Relaxed structures: Im-3 CoSb3(110) on P21/m ZrSe3(001)

2 cells of CoSb3(110) on 6 of ZrSe3(001), with [001] along [1-20]; the film is strained by +4.0% and +2.1% in the plane and −1.8% along its normal. The learned potential PET-MAD placed the film on the substrate, for up to three pairs of terminations. DFT then relaxed up to 6 Å on each side of the interface, with the rest of the substrate held and the rest of the film rigid, and the same atoms of each slab alone.

The interface (32 Co, 96 Sb, 108 Se and 36 Zr atoms), relaxed in r2SCAN+rVV10:
272
Lattice="7.522 5.4177 0 -7.522 10.8353 0 0 0 64.8" pbc="T T F"
Se -2.819 5.233 6.632
Se 0.942 5.232 6.632
Se 4.703 5.233 6.632
Se -6.58 10.65 6.632
Se -2.819 10.65 6.632
Se 0.942 10.65 6.632
Se 0.933 2.155 6.657
Se -2.828 7.573 6.657
Se 0.933 7.573 6.657
Se 4.694 7.573 6.657
Se -2.828 12.99 6.657
Se 0.933 12.99 6.657
Zr -0.943 6.396 8.277
Zr 2.818 6.396 8.277
Zr 6.579 6.396 8.277
Zr -4.704 11.813 8.277
Zr -0.943 11.813 8.277
Zr 2.818 11.813 8.277
Se -0.94 3.69 9.264
Se 2.821 3.69 9.264
Se -4.701 9.107 9.264
Se -0.94 9.107 9.264
Se 2.821 9.107 9.264
Se -0.94 14.525 9.264
Se 0.939 0.977 10.259
Se -2.822 6.395 10.259
Se 0.939 6.395 10.259
Se 4.7 6.395 10.259
Se -2.822 11.813 10.259
Se 0.939 11.813 10.259
Zr 0.94 3.688 11.246
Zr 4.701 3.689 11.246
Zr -2.821 9.106 11.246
Zr 0.94 9.106 11.246
Zr 4.701 9.106 11.246
Zr 0.94 14.524 11.246
Se -0.94 2.49 12.85
Se 2.821 2.49 12.85
Se -4.701 7.907 12.85
Se -0.94 7.907 12.85
Se 2.821 7.908 12.85
Se -0.94 13.325 12.85
Se -0.94 4.844 12.907
Se 2.821 4.844 12.907
Se 6.582 4.844 12.907
Se -4.701 10.261 12.907
Se -0.94 10.261 12.907
Se 2.821 10.261 12.907
Se 0.94 1.056 16.087
Se 0.94 3.41 16.144
Se 4.701 3.41 16.144
Se -2.821 6.474 16.087
Se 0.94 6.474 16.087
Se 4.701 6.474 16.087
Se -2.821 8.828 16.144
Se 0.94 8.828 16.144
Se 4.701 8.828 16.144
Se -2.821 11.892 16.087
Se 0.94 11.892 16.087
Se 0.94 14.245 16.144
Zr -0.94 2.211 17.748
Zr 2.821 2.211 17.748
Zr -4.701 7.629 17.748
Zr -0.94 7.629 17.748
Zr 2.821 7.629 17.748
Zr -0.94 13.047 17.748
Se -0.94 4.924 18.721
Se 2.821 4.924 18.721
Se 6.582 4.924 18.721
Se -4.701 10.342 18.721
Se -0.94 10.342 18.721
Se 2.821 10.342 18.721
Se 0.94 2.209 19.737
Se -2.821 7.627 19.737
Se 0.94 7.627 19.737
Se 4.701 7.627 19.737
Se -2.821 13.045 19.737
Se 0.94 13.045 19.737
Zr -2.821 4.922 20.71
Zr 0.94 4.922 20.71
Zr 4.701 4.922 20.71
Zr -6.582 10.34 20.71
Zr -2.821 10.34 20.71
Zr 0.94 10.34 20.71
Se -0.94 3.724 22.314
Se 2.821 3.724 22.314
Se -4.701 9.141 22.314
Se -0.94 9.141 22.314
Se 2.821 9.141 22.314
Se -0.94 14.559 22.314
Se -0.94 6.078 22.371
Se 2.821 6.078 22.371
Se 6.582 6.078 22.371
Se -4.701 11.495 22.371
Se -0.94 11.495 22.371
Se 2.821 11.495 22.371
Se 0.94 2.29 25.551
Se -2.821 4.644 25.608
Se 0.94 4.644 25.608
Se 4.701 4.644 25.608
Se -2.821 7.708 25.551
Se 0.94 7.708 25.551
Se 4.701 7.708 25.551
Se -6.582 10.062 25.608
Se -2.821 10.062 25.608
Se 0.94 10.062 25.608
Se -2.821 13.125 25.551
Se 0.94 13.125 25.551
Zr -0.94 3.445 27.212
Zr 2.821 3.445 27.212
Zr -4.701 8.863 27.212
Zr -0.94 8.863 27.212
Zr 2.821 8.863 27.212
Zr -0.94 14.281 27.212
Se -0.937 6.15 28.218
Se 2.849 6.153 28.21
Se 6.575 6.159 28.218
Se -4.728 11.565 28.203
Se -0.943 11.566 28.222
Se 2.823 11.578 28.173
Se 0.941 3.444 29.188
Se 4.703 3.436 29.191
Se -2.836 8.855 29.184
Se 0.949 8.854 29.177
Se 4.7 8.862 29.191
Se 0.941 14.269 29.195
Zr 0.921 0.734 30.235
Zr -2.863 6.141 30.179
Zr 0.996 6.127 30.184
Zr -2.875 11.548 30.181
Zr 0.982 11.575 30.18
Zr 4.699 6.17 30.25
Se -0.948 2.18 31.735
Se -0.94 7.412 31.666
Se 2.817 10.278 31.701
Se -4.689 12.849 31.707
Se -0.963 15.551 31.66
Se -0.923 4.856 31.828
Se 2.829 4.88 31.802
Se -4.7 7.435 31.786
Se 2.8 7.41 31.836
Se -4.699 10.293 31.841
Se -0.933 10.309 31.771
Se -0.939 12.751 31.867
Co 6.911 6.116 33.489
Co -0.615 8.803 33.54
Sb 1.14 2.133 34.574
Sb -2.553 5.042 34.59
Sb 1.151 10.206 34.582
Sb -2.564 13.178 34.563
Sb -0.12 6.676 34.676
Sb -0.149 14.83 34.673
Sb 3.26 4.849 35.511
Sb 5.576 6.66 35.498
Sb -4.294 7.543 35.483
Sb -1.982 9.343 35.515
Sb 2.478 8.49 36.515
Sb -5.058 11.209 36.489
Co 1.32 6.162 36.603
Co 5.048 8.923 36.574
Co -2.481 11.632 36.554
Co 1.312 14.279 36.58
Sb 0.039 3.895 36.677
Sb 0.035 12.016 36.654
Sb -2.997 5.779 37.63
Sb -0.672 7.499 37.608
Sb -3.004 13.906 37.624
Sb -0.669 15.618 37.604
Sb 1.271 2.145 38.625
Sb 1.265 10.277 38.624
Sb 2.569 5.76 38.731
Sb 5.013 7.554 38.73
Sb -4.958 8.472 38.717
Sb -2.513 10.266 38.721
Co 3.178 3.46 39.715
Co 6.934 6.171 39.714
Co -0.588 8.88 39.714
Co 3.178 11.586 39.715
Sb 1.333 7.503 40.698
Sb 3.808 9.296 40.698
Sb -6.189 10.212 40.698
Sb -3.714 12.004 40.698
Sb 5.091 4.771 40.809
Sb -2.431 7.48 40.809
Sb -0.525 2.166 41.806
Sb 1.84 3.883 41.807
Sb -0.525 10.292 41.806
Sb 1.84 12.009 41.807
Sb -1.246 5.75 42.812
Co 1.293 6.171 42.846
Co 5.054 8.88 42.845
Co -2.467 11.589 42.845
Sb -1.246 13.877 42.812
Co 1.294 14.298 42.846
Sb 3.833 6.592 42.885
Sb -3.689 9.3 42.885
Sb 0.743 8.457 43.878
Sb 3.109 10.181 43.879
Sb -6.779 11.166 43.878
Sb -4.413 12.89 43.879
Sb 5.021 4.862 44.885
Sb -2.501 7.571 44.885
Sb -1.223 3.042 44.992
Sb 1.255 4.836 44.991
Sb -1.223 11.168 44.992
Sb 1.255 12.962 44.991
Co 3.173 3.462 45.976
Co 6.939 6.169 45.977
Co -0.583 8.877 45.977
Co 3.173 11.589 45.976
Sb -2.428 4.794 46.96
Sb 0.047 6.587 46.96
Sb -2.428 12.921 46.96
Sb 0.047 14.713 46.96
Sb 1.33 2.063 47.071
Sb 1.33 10.189 47.071
Sb 3.236 4.875 48.068
Sb 5.601 6.591 48.069
Sb -4.286 7.583 48.068
Sb -1.921 9.3 48.069
Sb 0.072 3.883 49.147
Co 1.294 6.171 49.107
Sb 2.515 8.459 49.074
Co 5.054 8.88 49.107
Sb -5.007 11.168 49.074
Co -2.467 11.589 49.107
Sb 0.072 12.009 49.147
Co 1.293 14.298 49.107
Sb -3.018 5.748 50.139
Sb -0.652 7.473 50.141
Sb -3.018 13.875 50.139
Sb -0.652 15.599 50.141
Sb 1.26 2.153 51.147
Sb 1.26 10.28 51.147
Sb 2.538 5.751 51.254
Sb 5.016 7.545 51.252
Sb -4.984 8.459 51.254
Sb -2.506 10.254 51.252
Co 3.178 3.46 52.239
Co 6.934 6.171 52.237
Co -0.588 8.88 52.237
Co 3.178 11.586 52.239
Sb 1.33 7.523 53.241
Sb 3.8 9.287 53.218
Sb -6.192 10.231 53.241
Sb -3.722 11.996 53.218
Sb 5.087 4.776 53.33
Sb -2.435 7.485 53.33
Sb -0.523 2.188 54.303
Sb 1.855 3.901 54.342
Sb -0.523 10.314 54.303
Sb 1.855 12.027 54.342
Sb -1.238 5.699 55.317
Sb -1.238 13.826 55.317
Co 1.286 6.181 55.378
Co 5.085 8.847 55.381
Co -2.438 11.555 55.381
Co 1.286 14.308 55.378
Sb 3.855 6.547 55.455
Sb -3.667 9.256 55.455
Sb 3.11 10.127 56.348
Sb -4.412 12.836 56.348
Sb 0.645 8.553 56.378
Sb -6.877 11.262 56.378
Sb -1.06 2.98 57.444
Sb 5.064 4.721 57.387
Sb -2.458 7.43 57.387
Sb -1.06 11.106 57.444
Sb 1.212 4.796 57.469
Sb 1.212 12.922 57.469
Co 3.127 3.527 58.188
Co 3.127 11.654 58.188

The strained slab of Im-3 CoSb3(110) alone (32 Co and 96 Sb atoms), relaxed in r2SCAN+rVV10:
128
Lattice="7.522 5.4177 0 -7.522 10.8353 0 0 0 38.4" pbc="T T F"
Co 6.915 6.003 6.973
Co -0.607 8.712 6.973
Sb 0.028 6.496 7.629
Sb 0.028 14.622 7.628
Sb 1.143 2.074 7.703
Sb -2.528 4.928 7.715
Sb 1.143 10.2 7.703
Sb -2.529 13.054 7.715
Sb 3.35 4.713 8.796
Sb 5.57 6.575 8.85
Sb -4.172 7.422 8.796
Sb -1.952 9.284 8.85
Sb 2.47 8.475 9.674
Sb -5.053 11.184 9.674
Sb 0.04 3.851 9.825
Co 1.303 6.106 9.763
Co 5.025 8.899 9.793
Co -2.497 11.607 9.793
Sb 0.04 11.977 9.825
Co 1.303 14.233 9.763
Sb -0.614 7.438 10.836
Sb -0.614 15.565 10.836
Sb -2.982 5.722 10.883
Sb -2.982 13.849 10.883
Sb 1.248 2.117 11.819
Sb 1.248 10.244 11.819
Sb 2.543 5.73 11.941
Sb -4.979 8.438 11.941
Sb 4.991 7.519 11.965
Sb -2.531 10.228 11.965
Co 3.164 3.428 12.942
Co 6.92 6.139 12.941
Co -0.602 8.848 12.941
Co 3.164 11.554 12.942
Sb 1.319 7.471 13.925
Sb 3.794 9.263 13.925
Sb -6.203 10.18 13.925
Sb -3.728 11.972 13.925
Sb 5.077 4.739 14.036
Sb -2.445 7.448 14.036
Sb -0.539 2.133 15.033
Sb 1.826 3.85 15.034
Sb -0.539 10.26 15.033
Sb 1.826 11.977 15.034
Sb -1.26 5.718 16.039
Sb -1.26 13.844 16.039
Co 1.28 6.139 16.072
Sb 3.819 6.559 16.112
Co 5.041 8.848 16.072
Sb -3.703 9.268 16.112
Co -2.481 11.557 16.072
Co 1.28 14.265 16.072
Sb 0.73 8.425 17.105
Sb 3.095 10.149 17.106
Sb -6.792 11.134 17.105
Sb -4.426 12.858 17.106
Sb 5.007 4.83 18.112
Sb -2.515 7.539 18.112
Sb -1.237 3.009 18.219
Sb 1.241 4.803 18.218
Sb -1.236 11.136 18.219
Sb 1.241 12.93 18.218
Co 3.159 3.43 19.203
Co 6.926 6.136 19.204
Co -0.596 8.845 19.204
Co 3.159 11.556 19.203
Sb -2.442 4.762 20.186
Sb 0.033 6.554 20.187
Sb -2.442 12.889 20.186
Sb 0.033 14.681 20.187
Sb 1.316 2.03 20.298
Sb 1.316 10.157 20.298
Sb 3.222 4.842 21.294
Sb 5.587 6.559 21.295
Sb -4.3 7.551 21.294
Sb -1.935 9.268 21.295
Co 1.28 6.139 22.334
Sb 2.501 8.427 22.301
Co 5.041 8.848 22.334
Sb -5.021 11.136 22.301
Co -2.481 11.556 22.334
Co 1.28 14.266 22.334
Sb 0.058 3.85 22.374
Sb 0.058 11.977 22.374
Sb -3.031 5.716 23.366
Sb -0.666 7.44 23.367
Sb -3.031 13.842 23.366
Sb -0.665 15.567 23.367
Sb 1.246 2.121 24.374
Sb 1.246 10.247 24.374
Sb 2.525 5.718 24.481
Sb 5.002 7.512 24.479
Sb -4.997 8.427 24.481
Sb -2.52 10.221 24.479
Co 3.164 3.428 25.466
Co 6.92 6.139 25.464
Co -0.602 8.848 25.464
Co 3.164 11.554 25.466
Sb 3.786 9.255 26.445
Sb -3.736 11.964 26.445
Sb 1.317 7.49 26.468
Sb -6.205 10.199 26.468
Sb 5.073 4.744 26.557
Sb -2.449 7.453 26.557
Sb -0.537 2.155 27.529
Sb -0.537 10.282 27.529
Sb 1.841 3.868 27.569
Sb 1.841 11.995 27.569
Sb -1.252 5.667 28.544
Sb -1.252 13.793 28.544
Co 1.272 6.149 28.605
Co 5.071 8.814 28.608
Co -2.451 11.523 28.608
Co 1.272 14.275 28.605
Sb 3.841 6.514 28.682
Sb -3.681 9.223 28.682
Sb 0.631 8.521 29.605
Sb 3.096 10.095 29.575
Sb -6.891 11.23 29.605
Sb -4.426 12.804 29.575
Sb 5.05 4.689 30.614
Sb -2.472 7.397 30.614
Sb -1.074 2.947 30.671
Sb 1.198 4.763 30.696
Sb -1.074 11.074 30.671
Sb 1.198 12.89 30.696
Co 3.113 3.495 31.415
Co 3.113 11.621 31.415

The interface (32 Co, 96 Sb, 108 Se and 36 Zr atoms), relaxed in r2SCAN+rVV10:
272
Lattice="7.522 5.4177 0 -7.522 10.8353 0 0 0 64.8" pbc="T T F"
Se 0.933 2.155 6.595
Se -2.819 5.233 6.57
Se 0.942 5.232 6.57
Se 4.703 5.233 6.57
Se -2.828 7.573 6.595
Se 0.933 7.573 6.595
Se 4.694 7.573 6.595
Se -6.58 10.65 6.57
Se -2.819 10.65 6.57
Se 0.942 10.65 6.57
Se -2.828 12.99 6.595
Se 0.933 12.99 6.595
Zr -0.943 6.396 8.215
Zr 2.818 6.396 8.215
Zr 6.579 6.396 8.215
Zr -4.704 11.813 8.215
Zr -0.943 11.813 8.215
Zr 2.818 11.813 8.215
Se -0.94 3.69 9.202
Se 2.821 3.69 9.202
Se -4.701 9.107 9.202
Se -0.94 9.107 9.202
Se 2.821 9.107 9.202
Se -0.94 14.525 9.202
Se 0.939 0.977 10.197
Se -2.822 6.395 10.197
Se 0.939 6.395 10.197
Se 4.7 6.395 10.197
Se -2.822 11.813 10.197
Se 0.939 11.813 10.197
Zr 0.94 3.688 11.184
Zr 4.701 3.689 11.184
Zr -2.821 9.106 11.184
Zr 0.94 9.106 11.184
Zr 4.701 9.106 11.184
Zr 0.94 14.524 11.184
Se -0.94 2.49 12.788
Se 2.821 2.49 12.788
Se -0.94 4.844 12.845
Se 2.821 4.844 12.845
Se 6.582 4.844 12.845
Se -4.701 7.907 12.788
Se -0.94 7.907 12.788
Se 2.821 7.908 12.788
Se -4.701 10.261 12.845
Se -0.94 10.261 12.845
Se 2.821 10.261 12.845
Se -0.94 13.325 12.788
Se 0.94 1.056 16.025
Se -2.821 6.474 16.025
Se 0.94 6.474 16.025
Se 4.701 6.474 16.025
Se -2.821 11.892 16.025
Se 0.94 11.892 16.025
Se 0.94 3.41 16.082
Se 4.701 3.41 16.082
Se -2.821 8.828 16.082
Se 0.94 8.828 16.082
Se 4.701 8.828 16.082
Se 0.94 14.245 16.082
Zr -0.94 2.211 17.686
Zr 2.821 2.211 17.686
Zr -4.701 7.629 17.686
Zr -0.94 7.629 17.686
Zr 2.821 7.629 17.686
Zr -0.94 13.047 17.686
Se -0.94 4.924 18.659
Se 2.821 4.924 18.659
Se 6.582 4.924 18.659
Se -4.701 10.342 18.659
Se -0.94 10.342 18.659
Se 2.821 10.342 18.659
Se 0.94 2.209 19.675
Se -2.821 7.627 19.675
Se 0.94 7.627 19.675
Se 4.701 7.627 19.675
Se -2.821 13.045 19.675
Se 0.94 13.045 19.675
Zr -2.821 4.922 20.648
Zr 0.94 4.922 20.648
Zr 4.701 4.922 20.648
Zr -6.582 10.34 20.648
Zr -2.821 10.34 20.648
Zr 0.94 10.34 20.648
Se -0.94 3.724 22.252
Se 2.821 3.724 22.252
Se -0.94 6.078 22.309
Se 2.821 6.078 22.309
Se 6.582 6.078 22.309
Se -4.701 9.141 22.252
Se -0.94 9.141 22.252
Se 2.821 9.141 22.252
Se -4.701 11.495 22.309
Se -0.94 11.495 22.309
Se 2.821 11.495 22.309
Se -0.94 14.559 22.252
Se 0.94 2.29 25.489
Se -2.821 4.644 25.546
Se 0.94 4.644 25.546
Se 4.701 4.644 25.546
Se -2.821 7.708 25.489
Se 0.94 7.708 25.489
Se 4.701 7.708 25.489
Se -6.582 10.062 25.546
Se -2.821 10.062 25.546
Se 0.94 10.062 25.546
Se -2.821 13.125 25.489
Se 0.94 13.125 25.489
Zr -0.94 3.445 27.15
Zr 2.821 3.445 27.15
Zr -4.701 8.863 27.15
Zr -0.94 8.863 27.15
Zr 2.821 8.863 27.15
Zr -0.94 14.281 27.15
Se 2.814 6.162 28.138
Se -0.963 11.564 28.115
Se -0.928 6.154 28.151
Se 6.548 6.155 28.154
Se -4.729 11.558 28.151
Se 2.849 11.577 28.155
Se 0.946 3.425 29.115
Se 4.685 3.432 29.128
Se -2.804 8.857 29.14
Se 0.939 8.87 29.11
Se 4.707 8.859 29.137
Se 0.934 14.275 29.114
Zr 0.882 0.733 30.149
Zr -2.843 11.545 30.116
Zr 0.908 11.534 30.097
Zr -2.774 6.14 30.161
Zr 0.969 6.173 30.151
Zr 4.673 6.156 30.18
Se -0.937 4.623 31.514
Se 2.802 4.729 31.614
Se -4.729 7.423 31.632
Se -0.935 7.642 31.65
Se 2.821 7.647 31.62
Se -0.959 12.823 31.558
Se 6.55 4.902 31.737
Se -0.966 1.915 31.792
Se -4.749 10.331 31.753
Se 2.815 10.319 31.762
Se -0.957 10.38 31.778
Se -4.715 12.759 31.814
Co 2.508 6.205 33.38
Co -4.872 8.829 33.534
Sb 0.082 6.037 33.573
Sb 0.383 13.5 34.207
Sb 1.008 10.663 34.719
Sb 0.662 2.595 34.827
Sb -4.256 6.899 34.89
Sb 2.818 4.33 35.026
Sb 2.769 7.747 35.437
Sb -2.204 4.137 35.503
Sb -4.761 10.437 35.487
Sb -2.414 12.295 35.494
Sb -0.932 7.669 35.772
Sb -0.794 15.416 35.935
Co 0.842 0.895 36.649
Co 4.553 3.638 36.697
Co -2.8 6.367 36.739
Co 0.877 9.088 36.653
Sb -1.108 10.565 37.511
Sb -1.105 2.368 37.563
Sb 3.911 6.002 37.555
Sb -3.564 8.738 37.575
Sb 2.714 2.243 37.764
Sb 2.783 10.409 37.767
Sb -1.522 5.936 38.804
Sb 0.817 7.674 38.752
Sb -6.735 10.342 38.773
Sb -1.605 14.052 38.782
Sb 1.53 4.053 39.737
Sb 1.53 12.18 39.737
Co -1.009 3.632 39.77
Co 2.752 6.341 39.77
Sb 3.973 8.63 39.81
Co -4.77 9.05 39.77
Sb -3.549 11.338 39.81
Co -1.009 11.759 39.77
Sb -0.459 1.346 40.803
Sb 4.697 5.04 40.804
Sb -2.825 7.748 40.804
Sb -0.459 9.473 40.803
Sb 2.786 2.232 41.81
Sb 2.786 10.359 41.81
Sb -0.971 4.968 41.916
Sb 1.507 6.762 41.917
Sb -6.015 9.47 41.917
Sb -0.971 13.094 41.916
Co 0.867 0.926 42.902
Co 4.633 3.632 42.901
Co -2.889 6.341 42.901
Co 0.867 9.052 42.902
Sb 0.237 3.217 43.885
Sb 2.712 5.009 43.885
Sb -4.81 7.718 43.885
Sb 0.237 11.343 43.885
Sb 6.476 5.032 43.996
Sb -1.046 7.741 43.996
Sb -2.951 4.929 44.993
Sb 2.205 8.63 44.993
Sb -5.316 11.338 44.993
Sb -2.951 13.055 44.993
Co -1.009 3.632 46.032
Co 2.752 6.341 46.032
Sb 5.291 6.762 45.999
Co -4.77 9.05 46.032
Sb -2.231 9.471 45.999
Co -1.009 11.758 46.032
Sb 0.212 5.921 46.072
Sb 0.212 14.047 46.072
Sb 0.936 2.331 47.066
Sb 3.302 4.055 47.064
Sb -4.22 6.764 47.064
Sb 0.936 10.457 47.066
Sb 6.547 4.941 48.072
Sb -0.975 7.65 48.072
Sb -2.254 4.053 48.179
Sb 2.79 7.676 48.178
Sb -4.732 10.385 48.178
Sb -2.254 12.179 48.179
Co 0.872 0.923 49.162
Co 4.628 3.635 49.164
Co -2.894 6.343 49.164
Co 0.872 9.05 49.162
Sb -1.049 2.3 50.146
Sb 3.998 5.926 50.146
Sb -3.524 8.634 50.146
Sb -1.049 10.427 50.146
Sb 2.715 2.323 50.258
Sb 2.715 10.449 50.258
Sb -1.555 5.921 51.255
Sb 0.809 7.638 51.254
Sb -6.713 10.347 51.254
Sb -1.556 14.047 51.255
Co -1.009 3.632 52.294
Sb 1.53 4.053 52.261
Co 2.752 6.341 52.294
Sb 3.973 8.63 52.333
Co -4.77 9.05 52.294
Sb -3.549 11.338 52.333
Co -1.009 11.759 52.294
Sb 1.53 12.18 52.261
Sb -0.448 1.345 53.285
Sb 4.687 5.044 53.278
Sb -2.835 7.752 53.278
Sb -0.448 9.472 53.285
Sb 2.762 2.252 54.335
Sb 2.762 10.379 54.335
Sb -0.944 4.961 54.464
Sb 1.521 6.714 54.504
Sb -6.001 9.423 54.504
Sb -0.944 13.087 54.464
Co 0.86 0.909 55.409
Co 4.625 3.647 55.359
Co -2.897 6.356 55.359
Co 0.86 9.036 55.409
Sb 6.192 5.399 56.211
Sb -1.33 8.108 56.211
Sb 0.264 3.165 56.477
Sb 2.701 4.908 56.494
Sb -4.821 7.617 56.494
Sb 0.264 11.292 56.477
Sb -2.969 4.971 57.411
Sb -2.969 13.098 57.411
Sb 2.255 8.707 57.477
Sb -5.267 11.415 57.477
Sb 4.712 7.052 57.996
Sb -2.81 9.76 57.996
Co -1.315 3.5 58.279
Co -1.315 11.627 58.279

The strained slab of Im-3 CoSb3(110) alone (32 Co and 96 Sb atoms), relaxed in r2SCAN+rVV10:
128
Lattice="7.522 5.4177 0 -7.522 10.8353 0 0 0 38.4" pbc="T T F"
Co 2.628 6.134 6.957
Co -4.894 8.843 6.957
Sb 0.381 5.361 7.215
Sb 0.381 13.487 7.215
Sb 3.443 4.029 7.722
Sb -4.079 6.738 7.722
Sb 1.049 2.463 7.765
Sb 1.049 10.589 7.765
Sb -2.33 4.11 8.709
Sb 2.761 7.743 8.738
Sb -4.761 10.451 8.738
Sb -2.33 12.236 8.709
Sb -0.708 7.251 9.1
Sb -0.708 15.377 9.1
Co 0.845 0.956 9.805
Co 0.845 9.082 9.805
Co 4.639 3.617 9.878
Co -2.883 6.325 9.878
Sb -1.117 2.347 10.707
Sb 3.955 5.96 10.734
Sb -3.567 8.668 10.734
Sb -1.117 10.473 10.707
Sb 2.728 2.3 10.904
Sb 2.727 10.426 10.904
Sb 0.796 7.656 11.936
Sb -6.726 10.365 11.936
Sb -1.577 5.922 11.969
Sb -1.577 14.048 11.969
Co -1.026 3.629 12.935
Sb 1.514 4.05 12.902
Co 2.735 6.337 12.935
Co -4.787 9.046 12.935
Co -1.026 11.755 12.935
Sb 1.514 12.176 12.902
Sb 3.957 8.626 12.975
Sb -3.566 11.335 12.975
Sb -0.476 1.343 13.967
Sb 4.68 5.036 13.969
Sb -2.842 7.745 13.969
Sb -0.476 9.469 13.967
Sb 2.769 2.229 14.975
Sb 2.769 10.355 14.975
Sb -0.987 4.964 15.081
Sb 1.49 6.758 15.082
Sb -6.032 9.467 15.082
Sb -0.987 13.091 15.081
Co 0.851 0.922 16.067
Co 4.617 3.629 16.065
Co -2.906 6.338 16.065
Co 0.851 9.049 16.067
Sb 0.221 3.213 17.049
Sb 2.696 5.006 17.049
Sb -4.826 7.714 17.049
Sb 0.221 11.34 17.049
Sb 6.46 5.029 17.161
Sb -1.062 7.737 17.161
Sb -2.968 4.926 18.157
Sb 2.189 8.626 18.158
Sb -5.333 11.335 18.158
Sb -2.968 13.052 18.157
Co -1.026 3.629 19.197
Sb 0.195 5.917 19.236
Co 2.735 6.338 19.197
Sb 5.275 6.759 19.163
Co -4.787 9.047 19.197
Sb -2.247 9.467 19.163
Co -1.026 11.755 19.197
Sb 0.195 14.044 19.236
Sb 0.919 2.327 20.23
Sb 3.285 4.052 20.229
Sb -4.237 6.761 20.229
Sb 0.919 10.454 20.23
Sb 6.53 4.938 21.237
Sb -0.992 7.647 21.237
Sb -2.271 4.05 21.343
Sb 2.774 7.673 21.342
Sb -4.748 10.382 21.342
Sb -2.271 12.176 21.343
Co 0.856 0.92 22.327
Co 4.612 3.631 22.329
Co -2.911 6.34 22.329
Co 0.856 9.046 22.327
Sb -1.065 2.297 23.311
Sb 3.982 5.922 23.311
Sb -3.54 8.631 23.311
Sb -1.065 10.423 23.311
Sb 2.699 2.32 23.422
Sb 2.699 10.446 23.422
Sb -1.572 5.918 24.42
Sb 0.793 7.634 24.419
Sb -6.729 10.343 24.419
Sb -1.572 14.044 24.42
Sb 1.514 4.05 25.425
Sb 1.514 12.176 25.425
Co -1.026 3.629 25.459
Co 2.735 6.337 25.458
Sb 3.957 8.626 25.498
Co -4.787 9.046 25.458
Sb -3.566 11.335 25.498
Co -1.026 11.755 25.459
Sb -0.465 1.342 26.449
Sb 4.67 5.04 26.443
Sb -2.852 7.749 26.443
Sb -0.465 9.469 26.449
Sb 2.746 2.249 27.499
Sb 2.746 10.375 27.499
Sb -0.96 4.958 27.628
Sb -0.96 13.084 27.628
Sb 1.505 6.711 27.669
Sb -6.017 9.42 27.669
Co 4.609 3.644 28.524
Co -2.913 6.353 28.524
Co 0.844 0.906 28.574
Co 0.844 9.033 28.574
Sb 6.176 5.396 29.376
Sb -1.346 8.104 29.376
Sb 0.248 3.162 29.642
Sb 0.248 11.289 29.642
Sb 2.685 4.905 29.659
Sb -4.837 7.614 29.659
Sb -2.986 4.968 30.576
Sb 2.239 8.703 30.642
Sb -5.283 11.412 30.642
Sb -2.986 13.095 30.576
Sb 4.696 7.048 31.161
Sb -2.827 9.757 31.161
Co -1.331 3.497 31.444
Co -1.331 11.623 31.444
